Relaxed surfaces of ScNi2B2C (Cmcm)

Miller indices refer to the conventional cell with roughly a = 3.4 Å, b = 21.9 Å, c = 3.2 Å. A slab's termination, or an adsorbate's site, needn't be the most stable one. Unless it was free, the lattice is the bulk crystal's, which may come from another functional.

A (010) slab (4 B, 2 C, 4 Ni and 2 Sc atoms), relaxed in r2SCAN:
12
Lattice="3.326 0 0 0 3.4239 0 0 0 24.7066" pbc="T T F"
B 0.832 0 7.705
Ni 0.832 1.712 8.54
Ni 2.495 0 8.584
B 2.495 1.712 9.808
Sc 0.832 0 11.212
C 2.495 1.712 11.275
C 0.832 0 13.432
Sc 2.495 1.712 13.494
B 0.832 0 14.899
Ni 0.832 1.712 16.123
Ni 2.495 0 16.166
B 2.495 1.712 17.001

A (111) slab (20 B, 10 C, 20 Ni and 10 Sc atoms), relaxed in r2SCAN with the first 21 atoms held:
60
Lattice="4.7734 0 0 -1.228 10.806 0 0 0 26.4959" pbc="T T F"
Ni -0.441 8.457 11.701
Ni 1.946 8.524 11.708
B 1.946 10.546 11.933
B 0.787 2.078 12.192
Sc 3.174 3.478 12.348
C 0.787 3.543 12.355
Sc 0.787 5.748 12.6
C 3.174 5.683 12.593
B 3.174 7.148 12.755
B 0.787 9.486 13.015
Ni 2.015 0.702 13.24
Ni 4.402 0.769 13.247
Ni 2.015 8.194 14.072
Ni -0.372 8.26 14.079
B -0.372 10.282 14.304
B 3.243 1.815 14.563
Sc 0.856 3.215 14.719
C 3.243 3.28 14.726
C 0.856 5.419 14.964
Sc 3.243 5.484 14.971
B 0.856 6.884 15.126
C 0.625 4.051 7.622
B 0.583 2.612 7.66
Sc 3.032 3.948 7.735
C 3.043 6.179 7.826
Sc 0.683 6.232 7.982
B 3.168 7.552 8.189
Ni 4.11 1.232 8.443
Ni 1.76 1.263 8.506
B 0.728 10.148 8.623
Ni 1.895 8.741 9.236
Ni -0.499 8.797 9.285
B 0.566 0.022 9.508
B 3.047 2.33 9.739
Sc 0.704 3.729 10.04
C 3.092 3.794 10.012
C 0.721 5.949 10.232
Sc 3.108 5.989 10.291
B 0.708 7.435 10.337
B 3.071 9.756 10.601
Ni 1.919 0.987 10.871
Ni 4.302 0.991 10.879
Ni 2.066 0.412 15.618
Ni 4.433 0.506 15.6
B 3.67 9.339 15.554
Ni 2.814 7.841 16.439
Ni 0.503 8.458 16.42
B 2.162 9.783 16.396
Sc 3.254 2.854 16.972
B 0.989 1.43 17.128
C 0.852 2.89 17.098
C 3.215 5.022 17.334
Sc 0.824 5.137 17.251
Ni -0.901 10.233 17.604
Ni 2.613 0.058 17.829
B 3.194 6.256 18.05
B 2.33 9.161 18.256
B 0.591 9.19 18.484
Ni -0.878 7.978 18.591
Ni 1.552 7.445 18.655

A (151) slab (20 B, 10 C, 20 Ni and 10 Sc atoms), relaxed in r2SCAN:
60
Lattice="4.7734 0 0 -1.3663 12.2849 0 0 0 24.7387" pbc="T T F"
Sc 3.558 1.691 7.972
C 0.948 2.064 8.024
Ni 0.38 4.471 7.991
B 1.301 6.23 8.011
B -0.915 9.099 8.077
Ni 2.876 7.453 8.346
B 1.798 3.206 8.395
Ni 2.715 4.931 8.381
Ni 0.513 7.899 8.543
B -0.409 6.156 8.709
C -0.358 10.289 8.662
Sc 1.965 10.343 8.821
C 3.393 0.116 9.538
Sc 1.045 0.101 9.735
B 4.209 4.647 9.714
Ni 0.366 2.853 9.847
B 1.968 8.065 10.097
Ni 2.774 3.34 10.231
B 3.525 1.35 10.393
Ni 3.227 6.265 10.528
Ni 0.825 6.356 10.506
Sc -0.39 9.277 10.849
C 2.033 9.354 10.838
B 2.014 4.922 11.274
B 1.006 3.525 11.638
C -0.33 11.282 11.814
Sc 2.061 11.345 11.897
Ni 2.212 1.833 11.951
Ni -0.169 1.939 11.959
B -0.339 6.893 12.198
B 1.03 0.303 12.541
Ni 0.861 5.257 12.779
Ni 3.253 5.362 12.787
Sc 2.038 8.136 12.842
C -0.344 8.199 12.924
B -0.314 3.671 13.101
B 3.451 2.273 13.465
C 2.066 10.127 13.901
Sc -0.284 10.203 13.89
Ni 4.64 0.84 14.233
Ni 2.238 0.931 14.21
B 1.94 5.846 14.346
Ni 2.692 3.856 14.508
B 2.131 11.416 14.642
Ni 0.326 4.343 14.892
B 1.256 2.549 15.025
Sc -0.353 7.095 15.004
C 2.073 7.08 15.201
Sc 2.134 9.138 15.918
B 1.101 1.04 16.029
C -0.316 9.192 16.077
Ni -1.187 11.582 16.195
B 3.667 3.99 16.344
Ni 2.751 2.265 16.358
Ni 1.223 12.028 16.393
B 4.164 0.966 16.728
Ni 0.312 2.725 16.748
C -0.257 5.132 16.715
B 0.24 10.381 16.662
Sc 1.907 5.505 16.766
